Relaxed crystal structures

CuCr2Se4 (Fd-3m), relaxed in PBE:
{"group": "Fd-3m", "origin": 2, "cell": {"a": 10.4}, "sites": [["Cu", "8a", 0.125, 0.125, 0.125], ["Cr", "16d", 0.5, 0.5, 0.5], ["Se", "32e", 0.2577, 0.2577, 0.2577]]}

LiCrSe2 (I41/amd), relaxed in PBE:
{"group": "I4_1/amd", "origin": 1, "cell": {"a": 5.188, "c": 11.201}, "sites": [["Cr", "4a", 0, 0, 0], ["Li", "4b", 0, 0, 0.5], ["Se", "8e", 0, 0, 0.2239]]}

ZnCrSe2 (I-42d), relaxed in PBE:
{"group": "I-42d", "cell": {"a": 5.801, "c": 11.41}, "sites": [["Zn", "4a", 0, 0, 0], ["Cr", "4b", 0, 0, 0.5], ["Se", "8d", 0.2473, 0.25, 0.125]]}

CrSe2 (I-42d), relaxed in PBE:
{"group": "I-42d", "cell": {"a": 5.688, "c": 10.267}, "sites": [["Cr", "4a", 0, 0, 0], ["Se", "8d", 0.2301, 0.25, 0.125]]}

K2MnCrSe4 (I-4), relaxed in PBE:
{"group": "I-4", "cell": {"a": 7.37, "c": 8.845}, "sites": [["Cr", "2a", 0, 0, 0], ["Mn", "2c", 0, 0.5, 0.25], ["K", "2b", 0, 0, 0.5], ["K", "2d", 0, 0.5, 0.75], ["Se", "8g", 0.148, 0.2334, 0.1353]]}

LiCrSe2 (Fd-3m), relaxed in PBE:
{"group": "Fd-3m", "origin": 2, "cell": {"a": 10.586}, "sites": [["Li", "16c", 0, 0, 0], ["Cr", "16d", 0.5, 0.5, 0.5], ["Se", "32e", 0.2583, 0.2583, 0.2583]]}
